Relaxed structures from a DFT study of Ga on Al's site near the interface of amorphous Al2O3 on amorphous InGaZn4O7

They can include metastable forms and reference structures, such as a clean host or a free molecule. Learned potentials proposed many of the starting structures, and made any amorphous part.

A periodic cell (Al51Ga12In11O155Zn44, charge +1, net moment 1 μB), relaxed in r2SCAN:
273
Lattice="11 0 0 0 11 0 0 0 25.5228" pbc="T T T"
O 2.176 0.316 0.025
Zn 3.566 4.391 0.043
Al 3.616 1.35 0.058
Zn 0.55 1.331 0.184
O 5.515 3.896 0.174
O 8.558 7.758 0.178
Zn 2.273 6.941 0.337
Al 10.677 4.585 0.352
Zn 10.521 7.907 0.425
Zn 5.089 8.642 0.38
Ga 6.648 0.508 0.505
O 7.001 9.736 0.586
In 7.556 5.828 0.655
O 3.206 8.828 0.788
Zn 8.621 2.317 1.413
O 2.994 5.599 1.447
O 6.016 7.209 1.448
O 3.96 1.869 1.718
O 10.426 1.563 1.833
O 6.88 1.372 2.117
O 7.761 3.998 2.063
O 10.846 4.481 2.15
O 0.866 7.61 2.098
In 7.754 8.468 2.12
In 5.706 3.2 2.266
Zn 4.464 6.516 2.381
Zn 1.351 5.716 2.574
O 8.706 6.626 2.592
Zn 2.363 8.885 2.612
Zn 10.725 10.902 2.779
O 9.548 9.375 2.969
Ga 3.053 0.951 3.057
O 1.68 10.67 3.062
Zn 0.328 2.781 3.164
O 4.869 4.874 3.335
Zn 10.476 7.672 3.516
In 8.945 4.826 3.634
O 3.807 7.911 3.628
O 6.968 9.611 3.669
Zn 6.325 0.624 3.84
O 2.156 2.425 3.817
O 4.407 10.982 3.842
O 5.512 2.494 4.378
Zn 5.278 8.953 4.425
O 1.952 5.482 4.451
Ga 8.675 10.024 4.609
O 10.194 3.367 4.717
In 3.411 3.856 4.657
O 10.304 0.178 4.793
Zn 5.734 5.764 4.837
O 0.939 8.379 4.854
O 9.95 6.317 5.056
Zn 2.622 7.319 5.082
Zn 1.063 10.334 5.158
O 7.559 5.023 5.271
O 7.707 0.462 5.371
O 6.345 7.391 5.593
Zn 4.317 0.534 5.708
In 0.378 4.835 5.745
O 8.913 8.657 5.826
Zn 9.447 1.584 5.91
Ga 8.129 6.866 5.916
In 6.463 3.243 6.147
O 4.655 4.641 6.091
O 2.463 0.238 6.184
O 5.121 9.777 6.191
O 1.841 3.585 6.64
In 10.758 7.966 6.589
O 3.319 7.77 6.843
Zn 6.684 10.809 6.916
O 5.425 1.461 7.047
Zn 1.53 1.657 6.992
O 8.205 2.482 7.143
Zn 5.379 8.202 7.269
O 0.598 6.186 7.417
Zn 2.782 9.617 7.443
O 0.774 9.509 7.473
O 10.71 1.501 7.566
O 8.726 6.874 7.738
Zn 4.688 5.106 7.962
O 6.279 4.056 8.194
Zn 2.369 6.796 8.197
O 6.734 9.544 8.404
Ga 1.987 3.835 8.502
O 5.602 6.749 8.511
Zn 4.245 1.198 8.576
Zn 9.737 2.886 8.551
Zn 0.049 10.864 8.627
Zn 7.01 2.356 8.774
Zn 7.313 5.633 8.849
O 2.561 2.113 8.866
Zn 10.246 5.739 8.912
O 3.871 10.304 8.919
O 3.126 5.133 9.095
In 8.39 8.492 9.175
O 8.797 4.486 9.338
O 0.393 4.018 9.372
O 9.504 10.175 9.658
O 2.332 7.772 9.799
O 5.713 1.405 9.916
O 8.568 2.06 10.056
Zn 5.692 10.223 10.06
O 10.378 7.194 10.196
O 1.161 10.984 10.247
O 7.512 7.062 10.412
Zn 5.512 7.26 10.383
In 2.837 9.614 10.692
Ga 8.552 0.391 10.803
In 2.148 1.71 10.973
Ga 1.037 7.29 10.984
Ga 8.417 3.695 11.106
Zn 3.459 5.117 11.198
O 4.77 8.837 11.212
O 6.594 3.93 11.318
Zn 0.393 4.398 11.344
O 7.185 10.333 11.304
Ga 5.409 2.493 11.369
O 3.701 3.196 11.448
Zn 10.778 10.012 11.408
Zn 8.954 6.949 11.746
O 3.503 0.319 11.784
O 9.602 4.96 11.828
O 1.682 5.782 11.926
O 4.928 6.15 11.932
O 1.173 8.812 12.01
O 0.705 2.669 12.131
O 9.747 0.434 12.183
O 9.398 8.666 12.614
Zn 6.458 5.308 12.769
O 8.442 2.659 12.858
Zn 4.781 7.873 12.97
Zn 7.75 9.607 13.019
O 5.639 1.641 13.098
Ga 10.171 2.002 13.123
Al 4.132 0.543 13.39
O 7.995 6.247 13.593
Zn 0.006 8.596 13.678
Zn 9.658 5.286 13.795
O 3.046 7.612 13.827
Ga 2.026 6.094 13.991
Ga 7.112 2.43 14.107
Zn 1.559 2.681 14.143
Zn 4.325 3.249 14.081
O 6.36 8.354 14.085
O 3.186 1.666 14.25
O 2.721 4.387 14.215
O 0.173 6.692 14.231
O 6.182 4.08 14.324
O 4.242 10.01 14.319
O 0.197 1.243 14.391
O 10.509 3.724 14.384
O 7.209 10.675 14.584
O 1.234 9.639 14.806
Al 2.863 8.963 14.936
Al 7.568 7.325 14.967
Al 5.794 9.789 15.25
Al 0.358 0.002 15.542
O 7.801 1.91 15.753
O 9.042 7.828 15.836
O 9.705 10.424 15.939
Al 8.129 0.201 15.969
O 4.319 5.688 15.99
O 1.809 6.012 16.038
O 4.58 3.243 16.145
Al 10.744 3.772 16.109
Al 2.947 4.427 16.15
Al 5.885 4.79 16.052
Al 0.173 6.721 16.064
O 6.783 6.393 16.207
O 1.479 3.249 16.251
O 5.325 0.172 16.547
O 10.093 5.418 16.581
O 3.176 8.439 16.575
O 6.384 8.919 16.687
O 0.902 0.531 17.047
O 7.386 4.169 16.975
Al 9.72 8.974 16.968
Al 4.828 1.789 17.11
O 0.326 8.21 17.064
O 9.838 2.866 17.247
Al 3.488 6.487 17.399
Al 1.603 1.995 17.532
Al 7.948 2.54 17.528
Al 8.547 5.369 17.547
O 7.733 0.043 17.717
Al 6.407 7.465 17.781
Al 1.921 8.668 17.826
O 3.275 1.54 17.938
O 3.065 4.717 17.933
Al 6.08 10.258 17.974
O 6.155 2.347 18.201
O 5.013 6.553 18.418
O 7.772 6.61 18.554
O 2.416 7.209 18.623
O 9.466 9.444 18.666
O 2.211 10.047 18.842
O 1.08 2.938 18.926
O 8.768 1.917 19.109
Al 10.187 3.08 19.112
O 9.165 4.587 19.099
O 5.962 8.826 19.064
Al 8.934 0.155 19.243
O 5.085 0.145 19.322
Al 3.323 0.354 19.256
Al 2.499 4.182 19.489
Al 5.734 3.104 19.721
O 3.934 3.104 20.11
O 6.446 4.7 20.053
O 1.127 5.298 20.07
Al 5.18 5.939 20.069
O 0.718 8.415 20.147
Al 9.991 8.514 20.062
Al 8.169 5.634 20.153
O 10.669 0.262 20.264
Al 2.013 6.967 20.332
Al 1.177 10.149 20.424
O 9.319 7.005 20.466
O 3.562 5.583 20.637
Al 5.03 8.652 20.566
O 7.748 10.807 20.558
O 2.442 0.431 20.796
Al 6.098 0.35 20.858
O 10.522 3.038 20.953
O 3.299 8.346 20.979
O 5.905 2.074 21.151
O 5.846 7.165 21.183
Al 0.56 4.373 21.43
Al 10.738 1.436 21.674
O 9.517 9.194 21.651
O 5.291 9.992 21.663
Al 4.258 2.632 21.851
O 8.363 5.554 22.029
O 2.175 3.77 22.055
O 1.822 6.644 22.144
Al 9.021 7.303 22.192
Al 8.397 10.489 22.231
O 0.949 10.069 22.364
O 9.228 1.132 22.526
Al 3.278 5.341 22.509
Al 2.347 0.322 22.586
O 3.958 1.153 22.782
O 4.705 4.086 22.821
Al 2.963 8.079 22.75
O 6.832 0.326 23.008
O 1.06 1.615 22.952
O 10.78 4.822 22.975
O 7.624 7.943 23.008
Al 5.965 7.226 23.08
O 4.201 6.838 23.164
Al 8.95 4.586 23.343
O 10.424 7.499 23.289
O 7.546 3.386 23.404
Al 10.61 9.318 23.375
Al 5.065 10.574 23.391
O 3.252 9.854 23.502
Al 7.895 1.666 23.552
Al 0.807 6.361 23.66
Al 1.639 3.267 23.781
O 8.959 9.952 23.902
Al 6.034 4.223 24
O 2.279 5.099 24.102
O 5.751 8.874 24.101
O 6.522 5.888 24.215
O 1.928 7.873 24.231
Al 7.694 8.894 24.555
O 3.011 2.735 24.774
Al 2.118 9.572 25.022
O 5.045 0.418 25.096
O 0.388 3.165 25.116
O 9.068 4.741 25.131
O 0.292 9.552 25.095
O 8.022 1.483 25.28
O 0.344 6.15 25.439

A periodic cell (Al51Ga12In11O155Zn44, charge +2), relaxed in r2SCAN:
273
Lattice="11 0 0 0 11 0 0 0 25.5228" pbc="T T T"
O 2.18 0.315 0.037
Zn 3.568 4.386 0.046
Al 3.619 1.349 0.059
Zn 0.554 1.333 0.179
O 5.518 3.9 0.175
O 8.56 7.759 0.184
Zn 2.293 6.929 0.317
Al 10.68 4.588 0.353
Zn 10.527 7.908 0.42
Zn 5.093 8.645 0.382
Ga 6.651 0.51 0.5
O 7.001 9.736 0.591
In 7.555 5.831 0.65
O 3.209 8.823 0.786
Zn 8.623 2.324 1.403
O 2.998 5.599 1.45
O 6.022 7.212 1.46
O 3.965 1.871 1.72
O 10.428 1.569 1.832
O 6.886 1.374 2.113
O 7.763 4.009 2.059
O 0.862 7.616 2.103
In 7.757 8.475 2.124
O 10.844 4.486 2.154
In 5.712 3.202 2.261
Zn 4.467 6.513 2.383
Zn 1.35 5.726 2.568
O 8.715 6.644 2.615
Zn 2.364 8.881 2.603
Zn 10.722 10.907 2.768
O 9.547 9.384 2.981
Ga 3.054 0.955 3.053
O 1.681 10.671 3.063
Zn 0.326 2.785 3.165
O 4.865 4.867 3.341
Zn 10.47 7.668 3.511
In 8.947 4.829 3.632
O 3.81 7.912 3.63
O 6.97 9.63 3.679
Zn 6.332 0.625 3.835
O 2.154 2.423 3.823
O 4.408 10.987 3.85
O 5.545 2.481 4.371
Zn 5.281 8.95 4.421
O 1.945 5.491 4.454
Ga 8.686 10.025 4.618
O 10.191 3.368 4.724
In 3.396 3.868 4.655
O 10.31 0.185 4.798
Zn 5.734 5.761 4.837
O 0.941 8.387 4.858
O 9.947 6.325 5.071
Zn 2.622 7.326 5.083
Zn 1.082 10.343 5.123
O 7.558 5.024 5.271
O 7.72 0.47 5.381
O 6.345 7.391 5.593
Zn 4.314 0.532 5.713
In 0.372 4.838 5.749
O 8.908 8.668 5.849
Zn 9.449 1.581 5.915
Ga 8.133 6.866 5.917
In 6.467 3.242 6.138
O 4.658 4.625 6.089
O 2.461 0.229 6.19
O 5.128 9.775 6.189
O 1.835 3.583 6.64
In 10.764 7.972 6.586
O 3.323 7.774 6.849
Zn 6.686 10.806 6.915
O 5.426 1.457 7.049
Zn 1.524 1.655 6.981
O 8.208 2.479 7.146
Zn 5.376 8.197 7.267
O 0.599 6.19 7.423
O 0.778 9.488 7.514
Zn 2.77 9.614 7.452
O 10.705 1.497 7.566
O 8.715 6.864 7.743
Zn 4.689 5.095 7.958
O 6.287 4.052 8.189
Zn 2.368 6.796 8.201
O 6.721 9.542 8.407
Ga 1.984 3.83 8.501
O 5.602 6.74 8.507
Zn 4.239 1.199 8.575
Zn 9.742 2.888 8.559
Zn 0.043 10.861 8.631
Zn 7.006 2.348 8.77
Zn 7.313 5.63 8.844
O 2.552 2.104 8.868
Zn 10.247 5.742 8.909
O 3.866 10.304 8.927
O 3.127 5.126 9.092
In 8.385 8.487 9.165
O 8.797 4.487 9.343
O 0.389 4.016 9.372
O 9.496 10.169 9.659
O 2.349 7.755 9.817
O 5.709 1.403 9.916
O 8.563 2.058 10.052
Zn 5.687 10.223 10.058
O 10.378 7.188 10.204
O 1.147 10.977 10.26
O 7.509 7.063 10.411
Zn 5.508 7.255 10.378
In 2.832 9.608 10.699
Ga 8.544 0.389 10.795
In 2.145 1.706 10.975
Ga 1.038 7.282 10.987
Ga 8.411 3.689 11.109
Zn 3.46 5.115 11.19
O 4.775 8.837 11.21
O 6.588 3.927 11.318
Zn 0.39 4.392 11.344
O 7.178 10.332 11.302
Ga 5.404 2.49 11.37
O 3.697 3.193 11.449
Zn 10.767 10.002 11.411
Zn 8.951 6.945 11.742
O 3.496 0.312 11.788
O 9.599 4.951 11.83
O 1.681 5.774 11.93
O 4.928 6.152 11.929
O 1.168 8.808 12.012
O 0.699 2.663 12.132
O 9.735 0.425 12.182
O 9.403 8.669 12.613
Zn 6.456 5.304 12.768
O 8.437 2.651 12.855
Zn 4.786 7.874 12.97
Zn 7.751 9.614 13.017
O 5.63 1.639 13.1
Ga 10.167 1.996 13.121
Al 4.126 0.538 13.395
O 7.997 6.249 13.586
Zn 0.01 8.592 13.687
Zn 9.655 5.277 13.796
O 3.05 7.605 13.827
Ga 2.023 6.088 13.977
Ga 7.11 2.42 14.107
Zn 1.554 2.677 14.14
Zn 4.325 3.243 14.082
O 6.368 8.365 14.075
O 2.718 4.381 14.213
O 0.171 6.688 14.228
O 3.181 1.664 14.255
O 6.18 4.076 14.324
O 4.242 10.005 14.325
O 0.199 1.229 14.383
O 10.508 3.713 14.384
O 7.211 10.688 14.578
O 1.24 9.632 14.816
Al 2.869 8.952 14.942
Al 7.564 7.327 14.961
Al 5.801 9.798 15.25
Al 0.356 10.993 15.542
O 7.807 1.915 15.752
O 9.041 7.812 15.835
O 9.703 10.412 15.933
Al 8.132 0.204 15.969
O 4.314 5.68 15.995
O 1.807 6.007 16.032
O 4.574 3.245 16.147
Al 10.745 3.766 16.11
Al 2.933 4.426 16.141
Al 5.888 4.785 16.052
Al 0.172 6.72 16.062
O 1.478 3.244 16.25
O 6.736 6.407 16.181
O 5.328 0.174 16.546
O 10.104 5.411 16.582
O 3.174 8.417 16.581
O 6.403 8.927 16.681
O 7.399 4.183 16.97
Al 9.71 8.966 16.97
O 0.882 0.543 17.051
Al 4.829 1.788 17.111
O 0.321 8.206 17.061
O 9.838 2.87 17.255
Al 3.484 6.505 17.391
Al 1.606 2 17.541
Al 7.948 2.54 17.529
Al 8.58 5.351 17.568
O 7.736 0.055 17.715
Al 6.405 7.465 17.772
Al 1.91 8.66 17.833
O 3.274 1.536 17.934
O 3.049 4.723 17.928
Al 6.087 10.262 17.975
O 6.157 2.36 18.194
O 5.011 6.545 18.41
O 7.778 6.606 18.529
O 2.412 7.204 18.626
O 9.462 9.447 18.663
O 2.205 10.056 18.825
O 1.086 2.947 18.93
O 8.764 1.924 19.113
Al 10.189 3.078 19.124
O 9.175 4.589 19.116
O 5.95 8.822 19.053
Al 8.935 0.16 19.246
O 5.093 0.151 19.321
Al 3.33 0.352 19.256
Al 2.507 4.19 19.509
Al 5.745 3.107 19.722
O 6.45 4.706 20.049
O 3.942 3.108 20.103
O 1.124 5.301 20.071
Al 5.18 5.941 20.067
O 0.715 8.42 20.134
Al 9.986 8.521 20.061
Al 8.164 5.636 20.16
O 10.669 0.267 20.259
Al 2.006 6.97 20.334
Al 1.172 10.153 20.422
O 9.299 7.018 20.459
O 3.561 5.58 20.631
Al 5.028 8.653 20.564
O 7.748 10.803 20.556
O 2.444 0.427 20.791
Al 6.103 0.352 20.869
O 10.528 3.036 20.957
O 3.295 8.348 20.973
O 5.912 2.079 21.15
O 5.846 7.167 21.179
Al 0.559 4.375 21.432
Al 10.741 1.434 21.68
O 9.522 9.198 21.652
O 5.288 9.991 21.661
Al 4.265 2.635 21.85
O 8.369 5.557 22.031
O 2.178 3.774 22.052
O 1.822 6.646 22.143
Al 9.02 7.307 22.193
Al 8.398 10.488 22.232
O 0.949 10.073 22.358
O 9.228 1.131 22.525
Al 3.28 5.345 22.511
Al 2.35 0.323 22.582
Al 2.961 8.084 22.747
O 3.962 1.154 22.774
O 4.708 4.091 22.818
O 6.83 0.33 22.998
O 1.065 1.616 22.953
O 10.784 4.824 22.977
O 7.623 7.947 23.008
Al 5.965 7.231 23.079
O 4.201 6.843 23.158
Al 8.953 4.588 23.345
O 10.424 7.501 23.288
O 7.548 3.39 23.403
Al 10.61 9.322 23.375
Al 5.065 10.575 23.39
Al 7.894 1.67 23.546
O 3.25 9.858 23.501
Al 0.805 6.364 23.66
Al 1.643 3.268 23.78
O 8.957 9.954 23.904
Al 6.035 4.226 23.999
O 2.284 5.102 24.103
O 5.752 8.877 24.102
O 6.52 5.894 24.216
O 1.927 7.877 24.227
Al 7.696 8.894 24.557
O 3.016 2.733 24.772
Al 2.119 9.573 25.024
O 5.048 0.419 25.095
O 0.393 3.168 25.117
O 9.071 4.745 25.134
O 0.293 9.556 25.093
O 8.024 1.485 25.274
O 0.351 6.152 25.441

A periodic cell (Al51Ga12In11O155Zn44, charge -1, net moment 1 μB), relaxed in r2SCAN:
273
Lattice="11 0 0 0 11 0 0 0 25.5228" pbc="T T T"
Al 3.61 1.347 0.037
Zn 3.549 4.388 0.052
Zn 0.545 1.328 0.218
O 5.499 3.881 0.161
O 8.551 7.746 0.164
Al 10.668 4.57 0.346
Zn 2.216 6.978 0.405
Zn 5.073 8.626 0.388
Ga 6.629 0.491 0.517
Zn 10.498 7.893 0.461
O 6.995 9.722 0.58
In 7.548 5.801 0.676
O 3.192 8.847 0.788
Zn 8.606 2.289 1.435
O 2.98 5.595 1.438
O 5.993 7.194 1.423
O 3.944 1.858 1.693
O 10.41 1.536 1.826
O 6.861 1.355 2.119
O 7.738 3.967 2.055
O 10.843 4.457 2.131
O 0.871 7.589 2.08
In 7.739 8.44 2.129
In 5.682 3.184 2.285
Zn 4.454 6.504 2.392
O 8.665 6.572 2.537
Zn 1.346 5.673 2.595
Zn 2.36 8.891 2.647
Zn 10.724 10.882 2.81
O 9.543 9.341 2.961
O 1.675 10.675 3.015
Ga 3.049 0.946 3.058
Zn 0.324 2.761 3.168
O 4.861 4.864 3.332
Zn 10.5 7.674 3.535
In 8.933 4.801 3.633
O 3.799 7.904 3.619
O 6.96 9.578 3.663
O 2.155 2.426 3.796
O 4.415 10.967 3.803
Zn 6.33 0.609 3.852
O 5.476 2.487 4.401
Zn 5.252 8.972 4.444
O 1.941 5.462 4.455
Ga 8.66 10.009 4.618
O 10.185 3.346 4.702
In 3.412 3.836 4.698
O 10.295 0.155 4.793
Zn 5.74 5.76 4.831
O 0.948 8.385 4.83
O 9.945 6.319 5.019
Zn 2.615 7.284 5.077
Zn 1.038 10.332 5.244
O 7.562 5.013 5.271
O 7.683 0.441 5.357
O 6.367 7.396 5.56
Zn 4.346 0.589 5.67
In 0.362 4.814 5.76
O 8.93 8.655 5.845
Zn 9.453 1.596 5.894
Ga 8.143 6.861 5.907
O 2.493 0.279 6.15
O 4.667 4.668 6.1
In 6.472 3.251 6.178
O 5.058 9.783 6.214
O 1.876 3.589 6.646
In 10.788 7.97 6.591
O 3.3 7.731 6.819
Zn 6.664 10.803 6.914
Zn 1.549 1.663 7
O 5.442 1.472 7.055
O 8.227 2.481 7.143
Zn 5.391 8.154 7.232
O 0.597 6.186 7.426
O 0.829 9.545 7.409
Zn 2.916 9.63 7.353
O 10.739 1.494 7.58
O 8.725 6.85 7.734
Zn 4.699 5.124 7.974
O 6.264 4.039 8.224
Zn 2.377 6.806 8.203
O 6.784 9.609 8.427
Zn 9.728 2.885 8.522
Ga 1.999 3.845 8.508
O 5.606 6.764 8.537
Zn 4.261 1.205 8.568
Zn 0.082 10.851 8.615
Zn 7.018 2.34 8.772
Zn 7.315 5.628 8.835
O 2.592 2.135 8.9
Zn 10.251 5.73 8.907
O 3.883 10.32 8.919
O 3.134 5.137 9.128
In 8.388 8.493 9.129
O 0.412 4.013 9.392
O 8.808 4.48 9.353
O 9.544 10.145 9.681
O 2.359 7.763 9.819
O 5.713 1.403 9.935
O 8.589 2.05 10.07
Zn 5.724 10.234 10.057
O 10.416 7.167 10.216
O 1.181 10.98 10.251
O 7.537 7.091 10.427
Zn 5.541 7.287 10.388
In 2.863 9.624 10.666
Ga 8.578 0.374 10.8
In 2.159 1.714 10.972
Ga 1.069 7.28 10.998
Ga 8.44 3.694 11.094
Zn 3.491 5.121 11.176
O 4.78 8.854 11.231
Zn 0.405 4.399 11.342
Ga 5.429 2.486 11.379
O 6.621 3.913 11.357
Zn 10.803 9.989 11.385
O 7.189 10.381 11.352
O 3.729 3.203 11.541
Zn 8.984 6.956 11.727
O 3.49 0.323 11.812
O 9.617 4.957 11.846
O 4.944 6.15 11.947
O 1.706 5.774 11.962
O 1.193 8.802 12.028
O 9.781 0.411 12.187
O 0.723 2.668 12.155
O 9.406 8.644 12.655
Zn 6.478 5.316 12.766
O 8.469 2.656 12.887
Zn 4.78 7.876 12.956
Zn 7.764 9.602 13.017
O 5.642 1.639 13.13
Ga 10.186 1.976 13.108
Al 4.126 0.552 13.408
O 8.001 6.238 13.619
Zn 0.027 8.599 13.679
Zn 9.671 5.297 13.796
O 3.061 7.61 13.856
Zn 4.32 3.259 14.025
Ga 2.039 6.092 13.974
Ga 7.122 2.432 14.11
Zn 1.558 2.695 14.142
O 6.353 8.346 14.1
O 2.727 4.393 14.248
O 3.183 1.67 14.285
O 6.188 4.079 14.331
O 0.204 6.701 14.272
O 4.243 10.019 14.337
O 0.178 1.272 14.434
O 10.556 3.765 14.401
O 7.221 10.655 14.606
O 1.243 9.654 14.82
Al 2.869 8.971 14.943
Al 7.565 7.323 14.97
Al 5.797 9.779 15.25
Al 0.365 0.012 15.556
O 7.8 1.903 15.769
O 9.008 7.843 15.867
Al 8.133 0.195 15.98
Al 5.892 4.783 16.044
O 4.337 5.684 16.007
O 9.716 10.432 15.962
O 4.586 3.24 16.143
Al 10.762 3.785 16.12
O 1.85 6.017 16.09
Al 0.22 6.711 16.092
Al 2.974 4.41 16.16
O 6.795 6.386 16.224
O 1.491 3.253 16.276
O 5.327 0.172 16.557
O 10.112 5.433 16.613
O 3.176 8.453 16.586
O 6.341 8.908 16.7
O 7.394 4.17 16.974
Al 9.723 8.974 16.973
O 0.91 0.529 17.067
Al 4.83 1.788 17.104
O 0.33 8.213 17.073
O 9.847 2.876 17.249
Al 3.468 6.476 17.395
Al 1.61 1.995 17.544
Al 7.955 2.549 17.524
Al 8.541 5.387 17.541
O 7.731 0.012 17.725
Al 6.394 7.46 17.786
Al 1.925 8.672 17.832
O 3.282 1.536 17.947
O 3.084 4.699 17.954
Al 6.07 10.25 17.979
O 6.16 2.343 18.2
O 4.995 6.564 18.428
O 7.757 6.606 18.57
O 2.407 7.207 18.627
O 9.475 9.436 18.674
O 1.082 2.93 18.943
O 2.215 10.045 18.856
O 8.772 1.905 19.095
Al 10.184 3.079 19.108
O 9.152 4.581 19.096
O 5.97 8.823 19.079
Al 8.93 0.143 19.241
O 5.087 0.141 19.335
Al 3.326 0.353 19.268
Al 2.503 4.177 19.509
Al 5.731 3.09 19.72
O 6.435 4.688 20.047
O 3.934 3.083 20.117
O 1.115 5.298 20.064
Al 5.171 5.927 20.066
Al 9.993 8.505 20.067
Al 8.161 5.628 20.153
O 0.719 8.414 20.156
O 10.668 0.26 20.267
Al 2.008 6.963 20.335
Al 1.173 10.148 20.436
O 9.326 6.993 20.464
O 3.554 5.565 20.633
Al 5.03 8.635 20.57
O 7.75 10.802 20.558
O 2.442 0.422 20.807
Al 6.102 0.337 20.878
O 10.505 3.038 20.948
O 3.3 8.328 20.981
O 5.913 2.066 21.15
O 5.844 7.146 21.182
Al 0.544 4.374 21.425
O 9.512 9.187 21.646
Al 10.73 1.438 21.673
O 5.29 9.972 21.665
Al 4.268 2.616 21.855
O 2.16 3.768 22.035
O 8.351 5.548 22.022
O 1.819 6.638 22.142
Al 9.018 7.295 22.192
Al 8.399 10.48 22.232
O 0.939 10.067 22.372
O 9.222 1.127 22.527
Al 3.269 5.326 22.509
Al 2.339 0.316 22.601
O 3.96 1.136 22.776
O 4.702 4.076 22.81
Al 2.964 8.06 22.757
O 1.057 1.619 22.929
O 6.826 0.316 22.989
O 10.763 4.82 22.964
O 7.619 7.941 22.999
Al 5.965 7.209 23.083
O 4.201 6.816 23.155
Al 8.933 4.581 23.343
O 10.427 7.49 23.274
O 7.535 3.373 23.391
Al 10.607 9.304 23.389
Al 5.059 10.547 23.394
O 3.25 9.832 23.487
Al 7.885 1.656 23.556
Al 0.81 6.353 23.67
Al 1.633 3.261 23.772
O 8.953 9.943 23.899
Al 6.024 4.212 24.003
O 2.262 5.082 24.086
O 5.741 8.855 24.098
O 6.53 5.872 24.201
O 1.933 7.853 24.236
Al 7.689 8.881 24.561
O 3.019 2.735 24.745
Al 2.109 9.561 25.017
O 5.037 0.402 25.083
O 0.386 3.154 25.101
O 9.059 4.724 25.122
O 0.286 9.524 25.096
O 8 1.469 25.278
O 0.325 6.139 25.428
O 2.163 0.323 25.463
